Relaxed structures: F-43m AgI(100) on P21/c TaON(11-1)

4 cells of AgI(100) on 2 of TaON(11-1), with [010] along [101]; the film is strained by +1.0% and −3.0% in the plane and +1.9% along its normal. The learned potential PET-MAD placed the film on the substrate, for up to three pairs of terminations. DFT then relaxed up to 6 Å on each side of the interface, with the rest of the substrate held and the rest of the film rigid, and the same atoms of each slab alone.

The interface (24 Ag, 24 I, 48 N, 48 O and 48 Ta atoms), relaxed in r2SCAN+rVV10:
192
Lattice="6.5438 0 0 -0.3362 12.6887 0 0 0 50.4" pbc="T T F"
O 4.089 2.143 6.824
O 0.649 8.487 6.824
N 1.186 1.317 7.121
N 4.29 7.661 7.121
N 5.754 4.385 7.166
N 2.314 10.729 7.166
O 5.665 0.135 7.58
Ta 5.869 2.36 7.59
O 2.225 6.479 7.58
Ta 2.429 8.705 7.59
Ta 4.271 5.789 7.834
Ta 0.831 12.133 7.834
O 2.901 4.214 7.873
O 6.005 10.558 7.873
Ta 0.931 5.063 8.137
Ta 4.035 11.407 8.137
Ta 2.66 2.187 8.168
Ta 5.764 8.532 8.168
N 3.007 0.143 8.603
N 6.111 6.487 8.603
N 0.81 3.153 8.84
N 3.914 9.498 8.84
O 4.774 2.341 9.189
O 1.334 8.686 9.189
O 3.967 6.031 9.764
O 0.528 12.375 9.764
N 1.282 5.365 10.154
N 4.386 11.709 10.154
N 2.562 2.02 10.339
N 5.666 8.365 10.339
Ta 5.969 6.264 10.644
Ta 2.529 12.609 10.644
Ta 1.175 3.397 10.885
O 5.7 4.272 10.854
Ta 4.279 9.741 10.885
O 2.26 10.617 10.854
Ta 4.399 2.723 11.111
Ta 0.959 9.067 11.111
O 6.407 1.862 11.196
O 2.967 8.206 11.196
Ta 2.67 6.247 11.384
Ta 5.774 12.591 11.384
N 3.019 4.136 11.639
N 6.123 10.48 11.639
N 4.255 0.787 11.867
N 0.815 7.132 11.867
O 1.554 0.071 12.198
O 4.658 6.415 12.198
O 0.877 3.72 12.871
O 3.981 10.065 12.871
N 4.733 3.007 13.205
N 1.293 9.351 13.205
N 2.523 6.002 13.435
N 5.626 12.346 13.435
Ta 2.867 3.895 13.693
Ta 5.971 10.239 13.693
O 2.597 1.918 13.923
O 5.701 8.262 13.923
Ta 4.587 1.079 13.966
Ta 1.147 7.424 13.966
Ta 1.284 0.358 14.168
O 6.378 5.863 14.211
Ta 4.388 6.702 14.168
O 2.938 12.207 14.211
Ta 6.108 3.886 14.442
Ta 2.668 10.23 14.442
N 6.453 1.779 14.699
N 3.013 8.124 14.699
N 4.243 4.774 14.929
N 0.803 11.119 14.929
O 1.554 4.061 15.263
O 4.658 10.405 15.263
O 4.317 1.366 15.936
O 0.877 7.71 15.936
N 1.629 0.652 16.27
N 4.733 6.997 16.27
N 5.963 3.648 16.5
N 2.523 9.992 16.5
Ta 6.307 1.541 16.758
Ta 2.867 7.885 16.758
Ta 4.587 5.069 17.031
O 2.597 5.908 16.988
Ta 1.147 11.414 17.031
O 5.701 12.252 16.988
Ta 1.284 4.348 17.233
Ta 4.388 10.692 17.233
O 3.274 3.509 17.276
O -0.166 9.853 17.276
Ta 3.004 1.532 17.507
Ta 6.108 7.876 17.507
N -0.091 5.769 17.764
N 3.013 12.114 17.764
N 1.139 2.42 17.994
N 4.243 8.765 17.994
O 4.994 1.707 18.328
O 1.554 8.051 18.328
O 4.317 5.356 19.001
O 0.877 11.701 19.001
N 1.625 4.653 19.329
N 4.725 10.992 19.328
N 2.856 1.282 19.563
N 5.959 7.633 19.57
Ta 6.305 5.529 19.815
Ta 2.867 11.873 19.806
O 6.007 3.568 20
O 2.574 9.91 20.021
Ta 1.476 2.709 20.066
Ta 4.572 9.053 20.1
O 0.166 1.15 20.33
Ta 4.701 2.022 20.315
Ta 1.267 8.369 20.317
O 3.277 7.504 20.354
Ta 3.022 5.501 20.568
Ta 6.104 11.856 20.556
N 3.321 3.409 20.841
N -0.13 9.756 20.848
N 4.578 0.053 21.064
N 1.159 6.408 21.054
O 5.012 5.727 21.438
O 1.566 12.071 21.414
O 1.106 3.073 21.977
O 4.227 9.418 22.058
N 5.061 2.256 22.356
N 1.615 8.641 22.38
N 2.87 5.264 22.605
N 5.961 11.636 22.597
Ta 3.184 3.236 23.005
Ta 1.482 6.689 23.041
Ta 6.282 9.57 22.983
Ta 4.91 0.333 23.063
O 2.952 1.192 23.28
O 6.075 7.533 23.265
Ta 1.269 12.311 23.334
Ta 4.708 5.956 23.402
O 0.204 5.248 23.546
Ta -0.037 3.104 23.561
O 3.295 11.612 23.62
Ta 3.049 9.391 23.674
N 0.119 1.058 24.032
N 3.22 7.367 23.976
N 4.676 4.061 24.077
N 1.203 10.466 24.057
O 1.769 3.291 24.331
O 4.925 9.601 24.411
Ag 0.848 1.167 26.225
Ag 5.831 9.106 26.484
I 5.622 6.213 26.594
I 2.299 9.144 26.761
I 5.037 12.073 27.003
I 2.735 2.768 27.286
Ag 0.862 4.676 28.146
Ag 0.684 10.88 28.268
Ag 4.07 7.705 28.431
Ag 4.395 1.205 28.969
I 2.456 6.088 30.113
I 5.997 3.081 30.184
I 5.668 9.243 30.164
I 2.151 12.259 30.224
Ag 0.94 1.295 31.773
Ag 4.128 4.467 31.773
Ag 0.772 7.639 31.773
Ag 3.96 10.812 31.773
I 2.536 2.881 33.478
I 5.724 6.054 33.478
I 2.368 9.226 33.478
I 5.556 12.398 33.478
Ag 4.212 1.295 35.093
Ag 0.856 4.467 35.093
Ag 4.044 7.639 35.093
Ag 0.688 10.812 35.093
I 5.808 2.881 36.798
I 2.452 6.054 36.798
I 5.64 9.226 36.798
I 2.284 12.398 36.798
Ag 0.94 1.295 38.412
Ag 4.128 4.467 38.412
Ag 0.772 7.639 38.412
Ag 3.96 10.812 38.412
I 2.557 2.876 40.134
I 5.716 6.045 40.14
I 2.389 9.221 40.134
I 5.548 12.389 40.14
Ag 0.875 4.465 41.828
Ag 0.707 10.809 41.828
Ag 4.225 1.31 41.871
Ag 4.057 7.654 41.871
Ag 4.116 4.416 42.833
Ag 3.948 10.761 42.833
I 6.048 2.67 43.532
I 2.263 6.241 43.532
I 5.88 9.014 43.532
I 2.095 12.585 43.532

The strained slab of F-43m AgI(100) alone (24 Ag and 24 I atoms), relaxed in r2SCAN+rVV10:
48
Lattice="6.5438 0 0 -0.3362 12.6887 0 0 0 30.24" pbc="T T F"
I 5.316 5.661 6.703
I 5.175 12.069 6.701
I 2.6 2.934 6.821
I 2.479 9.286 6.907
Ag 0.535 7.533 7.419
Ag 0.632 1.287 7.644
Ag 0.87 4.632 8.284
Ag 0.678 10.996 8.288
Ag 4.319 1.313 8.398
Ag 4.251 7.625 8.433
I 5.863 2.929 10.148
I 2.461 6.084 10.146
I 5.708 9.295 10.163
I 2.289 12.437 10.153
Ag 0.937 1.3 11.78
Ag 4.125 4.472 11.78
Ag 0.769 7.644 11.78
Ag 3.956 10.816 11.78
I 2.533 2.886 13.485
I 5.721 6.058 13.485
I 2.365 9.23 13.485
I 5.553 12.403 13.485
Ag 4.209 1.3 15.099
Ag 0.853 4.472 15.099
Ag 4.04 7.644 15.099
Ag 0.684 10.816 15.099
I 5.805 2.886 16.804
I 2.449 6.058 16.804
I 5.637 9.23 16.804
I 2.281 12.403 16.804
Ag 0.937 1.3 18.418
Ag 4.125 4.472 18.418
Ag 0.769 7.644 18.418
Ag 3.956 10.816 18.418
I 2.553 2.881 20.14
I 5.713 6.05 20.147
I 2.385 9.225 20.14
I 5.544 12.394 20.147
Ag 0.871 4.47 21.834
Ag 0.703 10.814 21.834
Ag 4.221 1.314 21.877
Ag 4.053 7.659 21.877
Ag 4.113 4.421 22.84
Ag 3.945 10.765 22.84
I 6.045 2.675 23.539
I 2.259 6.245 23.538
I 5.877 9.019 23.539
I 2.091 12.59 23.538

The interface (24 Ag, 24 I, 48 N, 48 O and 48 Ta atoms), relaxed in r2SCAN+rVV10:
192
Lattice="6.5438 0 0 -0.3362 12.6887 0 0 0 53.76" pbc="T T F"
O 4.089 2.143 7.21
O 0.649 8.487 7.21
N 1.186 1.317 7.507
N 4.29 7.661 7.507
N 5.754 4.385 7.552
N 2.314 10.729 7.552
O 5.665 0.135 7.966
Ta 5.869 2.36 7.976
O 2.225 6.479 7.966
Ta 2.429 8.705 7.976
Ta 4.271 5.789 8.22
Ta 0.831 12.133 8.22
O 2.901 4.214 8.259
O 6.005 10.558 8.259
Ta 0.931 5.063 8.523
Ta 4.035 11.407 8.523
Ta 2.66 2.187 8.555
Ta 5.764 8.532 8.555
N 3.007 0.143 8.989
N 6.111 6.487 8.989
N 0.81 3.153 9.227
N 3.914 9.498 9.227
O 4.774 2.341 9.575
O 1.334 8.686 9.575
O 3.967 6.031 10.151
O 0.528 12.375 10.151
N 1.282 5.365 10.54
N 4.386 11.709 10.54
N 2.562 2.02 10.725
N 5.666 8.365 10.725
Ta 5.969 6.264 11.03
Ta 2.529 12.609 11.03
O 5.7 4.272 11.24
O 2.26 10.617 11.24
Ta 1.175 3.397 11.271
Ta 4.279 9.741 11.271
Ta 4.399 2.723 11.497
Ta 0.959 9.067 11.497
O 6.407 1.862 11.582
O 2.967 8.206 11.582
Ta 2.67 6.247 11.77
Ta 5.774 12.591 11.77
N 3.019 4.136 12.026
N 6.123 10.48 12.026
N 4.255 0.787 12.253
N 0.815 7.132 12.253
O 1.554 0.071 12.585
O 4.658 6.415 12.585
O 0.877 3.72 13.257
O 3.981 10.065 13.257
N 4.733 3.007 13.591
N 1.293 9.351 13.591
N 2.523 6.002 13.822
N 5.626 12.346 13.822
Ta 2.867 3.895 14.079
Ta 5.971 10.239 14.079
O 2.597 1.918 14.309
O 5.701 8.262 14.309
Ta 4.587 1.079 14.352
Ta 1.147 7.424 14.352
Ta 1.284 0.358 14.554
O 6.378 5.863 14.597
Ta 4.388 6.702 14.554
O 2.938 12.207 14.597
Ta 6.108 3.886 14.828
Ta 2.668 10.23 14.828
N 6.453 1.779 15.085
N 3.013 8.124 15.085
N 4.243 4.774 15.315
N 0.803 11.119 15.315
O 1.554 4.061 15.649
O 4.658 10.405 15.649
O 4.317 1.366 16.322
O 0.877 7.71 16.322
N 1.629 0.652 16.656
N 4.733 6.997 16.656
N 5.963 3.648 16.887
N 2.523 9.992 16.887
Ta 6.307 1.541 17.143
Ta 2.867 7.885 17.143
Ta 4.587 5.069 17.417
O 2.597 5.908 17.374
Ta 1.147 11.414 17.417
O 5.701 12.252 17.374
Ta 1.284 4.348 17.619
Ta 4.388 10.692 17.619
O 3.274 3.509 17.662
O -0.166 9.853 17.662
Ta 3.004 1.532 17.893
Ta 6.108 7.876 17.893
N -0.091 5.769 18.15
N 3.013 12.114 18.15
N 1.139 2.42 18.38
N 4.243 8.765 18.38
O 4.994 1.707 18.714
O 1.554 8.051 18.714
O 4.317 5.356 19.387
O 0.877 11.701 19.387
N 1.628 4.65 19.714
N 4.726 10.994 19.708
N 2.857 1.286 19.947
N 5.96 7.628 19.954
Ta 6.309 5.529 20.204
Ta 2.87 11.876 20.197
O 6.013 3.566 20.402
O 2.571 9.909 20.39
Ta 1.477 2.708 20.453
Ta 4.578 9.052 20.466
O 0.173 1.166 20.742
Ta 4.708 2.014 20.706
O 3.278 7.498 20.736
Ta 1.258 8.378 20.707
Ta 6.1 11.849 20.949
Ta 3.023 5.506 20.955
N 3.316 3.402 21.233
N -0.136 9.762 21.237
N 1.161 6.401 21.439
N 4.588 0.065 21.45
O 5.014 5.711 21.833
O 1.542 12.046 21.777
O 1.131 3.118 22.398
O 4.215 9.42 22.393
N 1.601 8.642 22.748
N 5.06 2.294 22.78
N 2.883 5.276 23.003
N 5.955 11.625 23.002
Ta 3.184 3.223 23.375
Ta 1.479 6.698 23.427
Ta 6.264 9.59 23.417
Ta 4.934 0.37 23.497
O 2.921 1.197 23.526
O 6.04 7.548 23.578
Ta 1.269 12.305 23.703
Ta 4.699 5.997 23.791
O 3.273 11.585 23.856
Ta 0.024 3.072 23.983
O 0.209 5.282 24
Ta 3.053 9.438 23.968
N 0.204 1.064 24.343
N 3.184 7.395 24.387
N 4.682 4.079 24.526
N 1.22 10.44 24.504
O 1.828 3.272 24.785
O 4.865 9.617 24.777
I 4.158 0.71 26.474
Ag 4.451 3.646 26.68
I 5.741 6.675 26.734
Ag 6.28 0.303 28.035
Ag 4.309 8.365 28.225
I 1.87 1.091 29.45
I 4.762 3.734 29.501
I 1.894 7.467 29.621
I 4.894 10.662 29.578
Ag 5.832 6.315 29.661
Ag 3.318 5.539 31.095
Ag -0.166 8.8 31.076
Ag 2.93 12.031 31.113
Ag 0.122 2.341 31.16
I 4.971 0.896 32.843
I 1.615 4.068 32.843
I 4.803 7.24 32.843
I 1.447 10.412 32.843
Ag 3.291 2.481 34.457
Ag -0.065 5.653 34.457
Ag 3.123 8.826 34.457
Ag -0.233 11.998 34.457
I 1.699 0.896 36.162
I 4.887 4.068 36.162
I 1.531 7.24 36.162
I 4.719 10.412 36.162
Ag 0.019 2.481 37.776
Ag 3.207 5.653 37.776
Ag -0.149 8.826 37.776
Ag 3.039 11.998 37.776
I 4.971 0.896 39.481
I 1.615 4.068 39.481
I 4.803 7.24 39.481
I 1.447 10.412 39.481
Ag 3.296 2.462 41.092
Ag -0.076 5.665 41.092
Ag 3.128 8.806 41.092
Ag -0.244 12.009 41.092
I 1.704 0.885 42.84
I 4.884 4.061 42.834
I 1.536 7.23 42.84
I 4.716 10.405 42.834
Ag 0.549 3.039 44.248
Ag 0.381 9.383 44.248
Ag 2.685 5.065 44.26
Ag 2.517 11.41 44.26
I 1.582 4.078 46.515
I 1.414 10.422 46.515

The strained slab of F-43m AgI(100) alone (24 Ag and 24 I atoms), relaxed in r2SCAN+rVV10:
48
Lattice="6.5438 0 0 -0.3362 12.6887 0 0 0 34.56" pbc="T T F"
I 4.746 0.667 6.957
I 4.581 7.017 6.961
Ag 6.158 0.044 9.149
Ag 3.944 1.957 9.171
Ag 5.978 6.371 9.158
Ag 3.776 8.304 9.175
I 4.914 4.118 10.617
I 4.755 10.468 10.608
I 1.728 0.947 10.664
I 1.554 7.295 10.658
Ag -0.018 2.502 12.269
Ag 3.195 5.625 12.267
Ag -0.191 8.849 12.268
Ag 3.037 11.958 12.268
I 4.95 0.902 13.98
I 1.594 4.074 13.98
I 4.782 7.246 13.98
I 1.426 10.418 13.98
Ag 3.27 2.488 15.594
Ag -0.086 5.66 15.594
Ag 3.102 8.832 15.594
Ag -0.254 12.004 15.594
I 1.678 0.902 17.299
I 4.866 4.074 17.299
I 1.51 7.246 17.299
I 4.698 10.418 17.299
Ag -0.002 2.488 18.913
Ag 3.186 5.66 18.913
Ag -0.17 8.832 18.913
Ag 3.018 12.004 18.913
I 4.95 0.902 20.618
I 1.594 4.074 20.618
I 4.782 7.246 20.618
I 1.426 10.418 20.618
Ag 3.275 2.468 22.229
Ag -0.097 5.671 22.229
Ag 3.106 8.812 22.229
Ag -0.266 12.015 22.229
I 1.682 0.892 23.977
I 4.863 4.067 23.971
I 1.514 7.236 23.977
I 4.695 10.412 23.971
Ag 0.528 3.045 25.386
Ag 2.664 5.072 25.397
Ag 0.36 9.389 25.386
Ag 2.495 11.416 25.397
I 1.561 4.084 27.652
I 1.393 10.429 27.652
